Relaxed structures: Pm-3m LuPd(110) on Fm-3m NaCl(110)

4 cells of LuPd(110) on 3 of NaCl(110), with [001] along [1-1-2]; the film is strained by +0.1% and +0.1% in the plane and +0.0% along its normal. The learned potential PET-MAD placed the film on the substrate, for up to three pairs of terminations. DFT then relaxed up to 6 Å on each side of the interface, with the rest of the substrate held and the rest of the film rigid, and the same atoms of each slab alone.

The interface (30 Cl, 20 Lu, 30 Na and 20 Pd atoms), relaxed in r2SCAN+rVV10:
100
Lattice="3.9255 5.5514 0 -7.8509 5.5514 0 0 0 43.2" pbc="T T F"
Cl -5.883 5.551 6.596
Cl -1.958 5.551 6.596
Cl 1.968 5.551 6.596
Na -1.967 2.779 6.796
Na 1.958 2.779 6.796
Na -1.967 8.33 6.796
Na -7.845 5.554 8.514
Na -3.919 5.554 8.514
Na 0.006 5.554 8.514
Cl -3.927 2.776 8.609
Cl -0.001 2.776 8.609
Cl -3.927 8.328 8.609
Cl -5.887 5.551 10.535
Cl -1.962 5.551 10.535
Cl 1.964 5.551 10.535
Na -1.966 2.776 10.583
Na 1.959 2.776 10.583
Na -1.966 8.328 10.583
Na 0 0 12.517
Cl -3.925 2.776 12.517
Cl 0 2.776 12.517
Na -3.926 5.551 12.517
Na 0 5.551 12.517
Cl -3.926 8.327 12.517
Na -1.963 2.776 14.48
Na 1.963 2.776 14.48
Cl -5.888 5.551 14.48
Cl -1.963 5.551 14.48
Cl 1.963 5.551 14.48
Na -1.963 8.327 14.48
Na 0 0 16.443
Cl -3.925 2.776 16.443
Cl 0 2.776 16.443
Na -3.926 5.551 16.443
Na 0 5.551 16.443
Cl -3.926 8.327 16.443
Na -1.963 2.776 18.405
Na 1.963 2.776 18.405
Cl -5.888 5.551 18.405
Cl -1.963 5.551 18.405
Cl 1.963 5.551 18.405
Na -1.963 8.327 18.405
Na -0.003 5.554 20.313
Cl 0.034 2.769 20.381
Na -7.786 5.539 20.377
Na -3.993 5.567 20.379
Cl -3.928 8.329 20.437
Cl -0.039 8.338 20.383
Na -1.966 2.781 22.231
Cl 2.021 5.536 22.228
Cl -2.028 5.576 22.233
Cl -5.893 5.555 22.512
Na -5.881 8.32 22.47
Na -1.983 8.342 22.474
Na 0 5.556 23.925
Cl -0.189 3.026 24.278
Cl 0.178 8.089 24.278
Na -0.281 0.262 24.399
Na -3.668 5.308 24.399
Cl -3.939 8.338 24.569
Lu -0.82 4.029 26.914
Lu 0.783 7.111 26.91
Lu -5.049 7.075 26.972
Lu -2.836 9.618 26.978
Pd -0.076 1.236 27.245
Pd -3.885 4.352 27.245
Pd 1.982 4.394 27.218
Pd -2.018 6.745 27.22
Pd -1.981 2.795 29.265
Pd -5.906 5.57 29.332
Pd -0.019 5.569 29.332
Pd -3.944 8.346 29.268
Lu 0.965 2.8 29.422
Lu -2.95 5.565 29.425
Lu 2.911 5.576 29.425
Lu -1 8.339 29.423
Pd -0.018 1.407 31.768
Pd -3.944 4.182 31.768
Lu -1 4.182 31.768
Pd 1.945 4.182 31.768
Lu -4.925 6.958 31.768
Pd -1.981 6.958 31.768
Lu 0.963 6.958 31.768
Lu -2.962 9.734 31.768
Lu 0.963 2.795 34.118
Lu -2.963 5.571 34.118
Lu 2.925 5.571 34.118
Lu -1 8.347 34.118
Pd -1.979 2.796 34.255
Pd -5.905 5.572 34.255
Pd -0.017 5.572 34.255
Pd -3.942 8.347 34.255
Pd -0.019 1.415 36.335
Pd -3.945 4.19 36.335
Pd 1.943 4.19 36.335
Pd -1.982 6.966 36.335
Lu -0.996 4.189 36.591
Lu -4.921 6.965 36.591
Lu 0.967 6.965 36.591
Lu -2.959 9.741 36.591

The strained slab of Pm-3m LuPd(110) alone (20 Lu and 20 Pd atoms), relaxed in r2SCAN+rVV10:
40
Lattice="3.9255 5.5514 0 -7.8509 5.5514 0 0 0 23.04" pbc="T T F"
Lu -1.006 4.197 6.742
Lu -4.931 6.973 6.742
Lu 0.957 6.973 6.742
Lu -2.968 9.748 6.742
Pd -0.026 1.422 6.988
Pd -3.951 4.197 6.988
Pd 1.937 4.197 6.988
Pd -1.989 6.973 6.988
Pd -1.988 2.808 9.061
Pd -5.913 5.583 9.061
Pd -0.025 5.583 9.061
Pd -3.951 8.359 9.061
Lu 0.956 2.807 9.167
Lu -2.97 5.583 9.167
Lu 2.919 5.583 9.167
Lu -1.007 8.359 9.167
Pd -0.025 1.419 11.519
Pd -3.951 4.195 11.519
Lu -1.007 4.195 11.519
Pd 1.937 4.195 11.519
Lu -4.932 6.971 11.519
Pd -1.988 6.971 11.519
Lu 0.956 6.971 11.519
Lu -2.97 9.746 11.519
Lu 0.955 2.808 13.868
Lu -2.97 5.583 13.868
Lu 2.918 5.583 13.868
Lu -1.007 8.359 13.868
Pd -1.987 2.808 14.006
Pd -5.912 5.584 14.006
Pd -0.024 5.584 14.006
Pd -3.949 8.36 14.006
Pd -0.027 1.427 16.086
Pd -3.952 4.203 16.086
Pd 1.936 4.203 16.086
Pd -1.989 6.979 16.086
Lu -1.003 4.202 16.341
Lu -4.929 6.978 16.341
Lu 0.96 6.978 16.341
Lu -2.966 9.753 16.341
